Relaxed structures from a DFT study of rutile TiO2 with 2 La for Ti and 1 O vacancy in 8 formula units; lowest arrangement found, (110) film at -2% biaxial strain

They can include metastable forms, forms that only their symmetry keeps from distorting, and reference structures, such as a clean host or a free molecule. Many lattices were held, and may come from another functional. Learned potentials proposed many of the starting structures, and made any amorphous part.

A crystal, started in the rutile structure (2 La, 15 O and 6 Ti atoms), relaxed in PBEsol while clamped as a (110) film:
23
Lattice="5.8438 5.8405 0.2938 4.4003 -4.3786 0.0056 -5.3193 -0.9225 -6.1076" pbc="T T T"
O 1.23 -3.077 -5.985
O -1.214 3.04 -5.892
Ti 0.327 0.432 -5.846
O 1.588 1.761 -5.66
Ti 2.249 -2.111 -4.678
O 0.673 -0.956 -4.511
O -1.061 0.664 -4.492
O 1.72 4.264 -4.44
O 3.967 1.392 -4.26
Ti 2.685 2.713 -4.252
Ti -0.7 -0.695 -3.163
O 2.824 -1.523 -2.985
O 3.962 3.782 -2.978
La 4.607 -0.081 -2.644
O 1.847 2.292 -2.606
O 2.931 -3.875 -1.899
O 0.542 -1.167 -1.834
Ti 2.049 -2.3 -1.448
Ti 3.066 3.067 -1.309
O 6.362 0.215 -1.054
O 4.422 1.726 -1.118
La 4.812 -3.669 -0.265
O 3.193 -1.613 -0.302

A crystal, started in the rutile structure (2 La, 15 O and 6 Ti atoms), relaxed in r2SCAN+rVV10 while clamped as a (110) film:
23
Lattice="5.7347 5.689 0.3521 4.423 -4.3629 -0.0174 -5.2871 -0.8953 -6.2668" pbc="T T T"
O 1.257 -3.12 -6.145
Ti 0.309 0.35 -5.977
O -1.253 3.03 -6.001
O 1.568 1.659 -5.767
Ti 2.254 -2.138 -4.808
O 0.65 -1.026 -4.634
O -1.054 0.642 -4.604
O 1.641 4.123 -4.483
O 3.929 1.343 -4.342
Ti 2.579 2.58 -4.253
Ti -0.682 -0.688 -3.249
O 2.797 -1.552 -3.114
O 3.85 3.669 -2.991
La 4.553 -0.111 -2.662
O 1.798 2.148 -2.607
O 2.956 -3.876 -1.99
O 0.544 -1.199 -1.913
Ti 2.071 -2.298 -1.522
Ti 3.01 2.988 -1.272
O 6.308 0.132 -1.06
O 4.401 1.693 -1.097
O 3.221 -1.551 -0.44
La 4.79 -3.735 -0.294

A crystal, started in the rutile structure (2 La, 15 O and 6 Ti atoms), relaxed in LDA while clamped as a (110) film:
23
Lattice="5.7153 5.7036 0.3179 4.3863 -4.321 -0.0101 -5.2632 -0.9175 -6.1443" pbc="T T T"
O 1.224 -3.074 -6.021
Ti 0.29 0.38 -5.873
O 1.54 1.694 -5.681
Ti 2.232 -2.104 -4.723
O 0.658 -0.981 -4.544
O -1.069 0.634 -4.514
O 1.651 4.153 -4.427
O 3.879 1.311 -4.277
Ti 2.599 2.613 -4.236
Ti -0.683 -0.693 -3.185
O 2.782 -1.533 -3.032
O 3.859 3.658 -2.978
La 4.541 -0.113 -2.633
O 1.778 2.205 -2.591
O 2.925 -3.841 -1.934
O 0.547 -1.162 -1.864
Ti 2.043 -2.281 -1.47
Ti 2.991 2.99 -1.294
O 4.342 1.667 -1.101
O 6.283 0.18 -1.046
O 3.193 -1.58 -0.354
La 4.761 -3.661 -0.282
O 4.039 3.898 0.214
